Relaxed structures: C2/c SrSiO3(10-1) on P21/c TaON(111)

1 cell of SrSiO3(10-1) on 2 of TaON(111), with [010] along [1-10]; the film is strained by +4.2% and −4.3% in the plane and +0.5% along its normal. The learned potential PET-MAD placed the film on the substrate, for up to three pairs of terminations. DFT then relaxed up to 6 Å on each side of the interface, with the rest of the substrate held and the rest of the film rigid, and the same atoms of each slab alone.

The interface (56 N, 128 O, 24 Si, 24 Sr and 56 Ta atoms), relaxed in r2SCAN+rVV10:
288
Lattice="7.0629 0 0 1.1006 13.1448 0 0 0 51.84" pbc="T T F"
O 5.91 1.252 6.612
O 2.928 7.824 6.612
N 3.018 1.913 6.813
N 7.1 8.486 6.813
O 5.095 6.114 6.939
O 2.114 12.686 6.939
N 1.325 5.187 7.034
N 5.406 11.759 7.034
Ta 2.74 0.034 7.527
Ta 6.821 6.607 7.527
Ta 3.065 6.147 7.561
Ta 7.147 12.719 7.561
Ta 4.819 2.42 7.789
Ta 1.749 3.251 7.764
Ta 1.837 8.993 7.789
Ta 5.831 9.823 7.764
N 3.544 4.091 8.104
N 7.625 10.664 8.104
O 6.752 3.184 8.177
O 3.771 9.756 8.177
N 4.56 0.675 8.651
N 1.579 7.248 8.651
O 1.756 1.41 8.836
O 5.837 7.982 8.836
O 6.528 5.623 9.272
O 3.547 12.196 9.272
N 3.713 6.269 9.494
N 7.794 12.841 9.494
O 1.592 3.898 9.715
O 5.673 10.47 9.715
N 4.868 2.898 9.885
N 1.887 9.471 9.885
Ta 3.491 4.359 10.233
Ta 7.572 10.932 10.233
Ta 6.634 3.874 10.253
Ta 3.653 10.447 10.253
Ta 1.394 0.411 10.54
Ta 5.268 0.871 10.543
Ta 5.476 6.983 10.54
Ta 2.287 7.443 10.543
N 7.05 1.858 10.887
N 4.069 8.431 10.887
O 3.285 0.847 11.069
O 7.366 7.419 11.069
N 5.2 5.051 11.295
N 2.219 11.623 11.295
O 2.423 5.738 11.552
O 6.505 12.31 11.552
O 3.019 3.359 11.983
O 7.101 9.931 11.983
N 7.309 4.057 12.222
N 4.328 10.629 12.222
O 5.137 1.705 12.488
O 2.156 8.277 12.488
N 1.363 0.686 12.643
N 5.445 7.259 12.643
Ta 3.158 1.655 13.037
Ta 7.032 2.146 12.989
Ta 7.24 8.227 13.037
Ta 4.05 8.719 12.989
Ta 5.861 5.234 13.234
Ta 2.88 11.806 13.234
Ta 1.988 4.742 13.282
Ta 6.069 11.315 13.282
N 0.593 6.202 13.627
N 4.675 12.774 13.627
O 3.882 5.183 13.783
O 7.964 11.756 13.783
N 1.71 2.832 14.049
N 5.791 9.404 14.049
O 6 3.529 14.288
O 3.019 10.102 14.288
O 6.603 1.133 14.724
O 3.622 7.705 14.724
N 3.831 1.831 14.963
N 0.85 8.403 14.963
O 5.74 6.051 15.229
O 2.759 12.624 15.229
N 1.966 5.033 15.384
N 6.048 11.605 15.384
Ta 0.572 6.493 15.73
Ta 4.653 13.065 15.73
Ta 3.761 6.001 15.778
Ta 7.843 12.574 15.778
Ta 5.572 2.516 16.023
Ta 2.382 3.008 15.975
Ta 2.591 9.089 16.023
Ta 6.464 9.58 15.975
N 4.178 3.976 16.368
N 1.196 10.548 16.368
O 0.404 2.958 16.524
O 4.485 9.53 16.524
N 5.294 0.606 16.79
N 2.313 7.178 16.79
O 2.521 1.304 17.029
O 6.603 7.876 17.029
O 7.206 5.479 17.465
O 4.225 12.052 17.465
N 4.434 6.177 17.704
N 1.453 12.75 17.704
O 2.261 3.826 17.97
O 6.343 10.398 17.97
N 5.55 2.807 18.125
N 2.569 9.38 18.125
Ta 7.345 3.775 18.519
Ta 4.156 4.267 18.471
Ta 4.364 10.348 18.519
Ta 1.175 10.839 18.471
Ta 5.966 0.782 18.716
Ta 2.985 7.354 18.716
Ta 2.093 0.29 18.764
Ta 6.175 6.863 18.764
N 0.699 1.75 19.109
N 4.781 8.322 19.109
O 3.988 0.732 19.265
O 1.007 7.304 19.265
N 5.897 4.952 19.531
N 2.916 11.525 19.531
O 3.124 5.65 19.77
O 7.206 12.222 19.77
O 3.746 3.276 20.222
O 7.806 9.834 20.189
N 0.963 3.989 20.439
N 5.026 10.528 20.439
O 5.834 1.579 20.691
O 2.86 8.168 20.69
N 2.069 0.584 20.865
N 6.167 7.147 20.863
Ta 0.675 2.048 21.18
Ta 0.876 8.14 21.207
Ta 4.754 8.587 21.211
Ta 3.856 1.552 21.255
Ta 2.715 4.675 21.541
Ta 6.589 5.153 21.479
Ta 6.716 11.233 21.499
Ta 3.559 11.727 21.465
N 1.326 6.115 21.897
N 5.326 12.638 21.901
O 1.56 11.664 22.036
O 4.604 5.082 22.1
N 2.397 2.777 22.237
N 6.508 9.316 22.242
O 6.643 3.386 22.419
O 3.691 9.983 22.446
O 0.248 1.005 22.869
O 4.383 7.566 22.904
N 1.567 8.34 23.111
N 4.446 1.655 23.163
O 6.521 5.874 23.552
O 3.397 12.493 23.567
N 2.671 4.965 23.734
N 6.687 11.508 23.651
Ta 1.357 6.569 23.987
Ta 1.364 12.422 24.007
Ta 6.364 2.407 24.142
Ta 4.507 5.831 24.139
Ta 5.289 12.995 24.087
Ta 3.073 2.88 24.158
Ta 3.321 9.032 24.155
Ta 7.167 9.457 24.16
N 4.852 3.674 24.698
N 1.84 10.394 24.74
O 0.976 2.962 24.806
O 5.12 9.425 24.78
N 6.121 0.559 24.999
N 3.122 7.221 24.966
O 7.327 7.871 25.238
O 3.138 1.386 25.328
O 4.905 12.082 25.822
O 5.408 5.938 25.942
O 0.864 5.616 27.045
Sr 5.003 8.199 26.965
Sr 4.789 1.767 27.093
Si 6.293 5.321 27.153
Si 4.116 11.829 27.187
O 2.526 12.272 27.186
O 6.031 3.829 27.643
O 2.876 7.421 27.748
O 4.195 10.342 27.775
O 6.753 1.017 27.947
Si 2.029 6.152 28.164
O 4.855 12.806 28.337
Sr 1.192 2.904 28.403
O 5.789 6.264 28.434
Sr 1.866 9.516 28.444
Si 1.566 12.875 28.403
O 2.749 4.852 28.753
O 6.477 8.674 29.139
O 7.868 11.681 29.162
O 3.555 2.078 29.296
O 1.113 6.726 29.447
O 1.543 0.378 29.52
Si 3.18 0.559 29.63
Si 6.592 7.141 29.594
Sr 4.793 4.228 29.924
Sr 5.613 10.802 29.944
O 7.285 3.355 30.585
O 2.962 9.931 30.556
O 6.146 6.532 30.997
O 4.694 12.971 30.983
Sr 1.976 12.122 31.579
Sr 1.501 5.608 31.661
Si 3.296 9.204 31.927
Si 6.907 2.616 31.951
O 5.255 2.745 32.132
O 4.956 9.304 32.114
O 3.661 4.748 32.266
O 2.818 7.731 32.304
O 6.834 11.149 32.254
O 0.131 1.113 32.359
O 0.534 3.555 33.147
Si 6.017 10.1 33.134
Sr 4.607 0.287 33.157
Si 4.304 3.621 33.177
Sr 5.161 6.859 33.156
O 2.723 10.168 33.164
O 7.5 5.992 34.003
O 6.661 8.975 34.046
O 3.133 12.61 33.951
O 3.488 2.569 34.055
O 5.365 4.417 34.198
O 5.067 10.976 34.179
Si 7.024 4.52 34.384
Si 3.415 11.106 34.359
Sr 1.272 1.581 34.728
Sr 1.7 8.103 34.702
O 5.735 0.688 35.314
O 4.082 7.218 35.339
O 3.036 10.417 35.747
O 7.344 3.807 35.773
Sr 4.743 2.907 36.358
Sr 5.418 9.533 36.386
Si 3.703 6.53 36.727
Si 7.155 13.117 36.702
O 0.651 0.073 36.889
O 2.051 6.659 36.907
O 2.529 1.918 37.029
O 7.521 8.662 37.041
O 3.99 5.027 37.134
O 6.677 11.645 37.079
Si 1.713 0.869 37.909
O 5.482 0.937 37.939
Sr 1.403 4.201 37.932
O 4.393 7.468 37.923
Sr 1.957 10.773 37.931
Si 1.1 7.535 37.953
O 5.892 3.379 38.726
O 7.347 6.483 38.83
O 4.296 9.906 38.778
O 3.457 12.889 38.822
O 0.762 1.745 38.954
O 2.161 8.331 38.973
Si 6.173 1.875 39.135
Si 3.821 8.434 39.159
Sr 5.131 5.494 39.504
Sr 5.559 12.017 39.477
O 2.539 4.59 40.059
O 7.982 11.086 40.084
O 5.813 1.162 40.512
O 4.125 7.719 40.551
Sr 1.198 0.359 41.207
Sr 1.52 6.88 41.159
Si 2.894 3.971 41.483
Si 7.616 10.515 41.523
O 4.549 4.079 41.622
O 5.979 10.713 41.672
O 6.4 5.938 41.826
O 2.477 2.497 41.975
O 0.789 9.017 42.047
O 4.361 12.672 41.992
Sr 4.875 1.601 42.638
O 2.321 5.027 42.618
Sr 5.238 8.141 42.612
O 1.288 11.525 42.616
Si 5.585 4.861 42.696
Si 5.088 11.525 42.836
O 6.265 3.64 43.437
O 0.082 0.786 43.608
O 4.332 10.325 43.567
O 4.648 5.772 43.695
O 2.664 7.343 43.786
O 6.157 12.373 43.783
Si 2.997 5.784 43.995
Si 7.82 12.416 43.976
Sr 1.26 3.006 44.186
Sr 2.184 9.653 44.242
O 2.509 4.843 45.157
O 1.28 11.625 45.22

The strained slab of C2/c SrSiO3(10-1) alone (72 O, 24 Si and 24 Sr atoms), relaxed in r2SCAN+rVV10:
120
Lattice="7.0629 0 0 1.1006 13.1448 0 0 0 33.6" pbc="T T F"
O 5.812 6.033 7.126
O 4.593 12.81 7.196
Sr 4.722 1.532 8.145
Sr 4.924 8.026 8.086
Si 6.333 5.25 8.377
Si 4.087 11.884 8.362
O 0.935 5.303 8.567
O 4.389 10.318 8.583
O 2.437 11.924 8.652
O 5.908 3.738 8.756
O 2.777 7.336 8.78
O 6.768 0.893 8.935
Si 2.008 6.143 9.514
Sr 1.119 2.922 9.704
O 5.804 6.148 9.731
Sr 1.872 9.53 9.719
O 4.759 12.634 9.74
Si 1.499 12.815 9.664
O 6.3 8.66 10.285
O 3.516 2.026 10.372
O 2.726 4.997 10.368
O 7.757 11.727 10.533
O 1.44 0.449 10.735
O 1.111 6.965 10.666
Si 6.537 7.163 10.816
Si 3.096 0.552 10.87
Sr 4.793 4.162 11.143
Sr 5.57 10.788 11.194
O 7.252 3.363 11.832
O 2.972 9.949 11.794
O 6.176 6.595 12.261
O 4.561 13.077 12.293
Sr 1.96 12.166 12.849
Sr 1.523 5.658 12.854
Si 6.893 2.643 13.21
Si 3.282 9.231 13.186
O 5.24 2.773 13.391
O 4.941 9.331 13.373
O 3.647 4.775 13.525
O 6.819 11.177 13.513
O 0.116 1.141 13.618
O 2.804 7.759 13.563
Sr 4.592 0.315 14.416
O 0.52 3.582 14.406
Si 4.289 3.648 14.436
Sr 5.146 6.887 14.414
Si 6.003 10.127 14.393
O 2.709 10.195 14.423
O 3.119 12.638 15.21
O 3.473 2.596 15.314
O 7.485 6.02 15.262
O 6.646 9.003 15.305
O 5.052 11.004 15.437
O 5.35 4.445 15.457
Si 7.01 4.548 15.643
Si 3.4 11.134 15.618
Sr 1.257 1.608 15.987
Sr 1.685 8.131 15.961
O 5.721 0.716 16.573
O 4.068 7.246 16.598
O 7.33 3.835 17.032
O 3.022 10.444 17.006
Sr 4.729 2.935 17.617
Sr 5.403 9.561 17.645
Si 6.04 0 17.961
Si 3.689 6.557 17.985
O 0.637 0.1 18.148
O 2.037 6.687 18.166
O 2.515 1.946 18.288
O 7.506 8.689 18.3
O 6.663 11.673 18.338
O 3.975 5.054 18.393
Si 1.698 0.897 19.168
O 5.467 0.964 19.198
Sr 1.389 4.228 19.191
O 4.379 7.496 19.181
Si 1.085 7.562 19.211
Sr 1.943 10.801 19.19
O 5.877 3.407 19.985
O 4.281 9.933 20.037
O 7.332 6.51 20.089
O 3.443 12.917 20.08
O 0.748 1.773 20.213
O 2.146 8.359 20.232
Si 6.159 1.903 20.394
Si 3.806 8.461 20.418
Sr 5.545 12.045 20.736
Sr 5.116 5.522 20.762
O 2.524 4.618 21.318
O 7.968 11.114 21.343
O 5.798 1.19 21.771
O 4.11 7.747 21.809
Sr 1.506 6.908 22.418
Sr 1.184 0.387 22.466
Si 2.88 3.999 22.742
Si 7.602 10.543 22.782
O 4.535 4.107 22.881
O 5.964 10.741 22.931
O 6.386 5.965 23.085
O 2.462 2.525 23.234
O 0.775 9.044 23.306
O 4.347 12.7 23.251
Sr 4.86 1.629 23.896
O 2.307 5.054 23.877
Sr 5.223 8.168 23.871
O 1.273 11.553 23.875
Si 5.57 4.889 23.955
Si 5.074 11.553 24.095
O 6.25 3.668 24.696
O 4.317 10.353 24.826
O 0.068 0.814 24.867
O 4.634 5.8 24.954
O 2.65 7.37 25.045
O 6.142 12.4 25.042
Si 7.805 12.443 25.235
Si 2.982 5.811 25.254
Sr 1.245 3.034 25.445
Sr 2.17 9.681 25.501
O 2.495 4.871 26.416
O 1.266 11.653 26.479
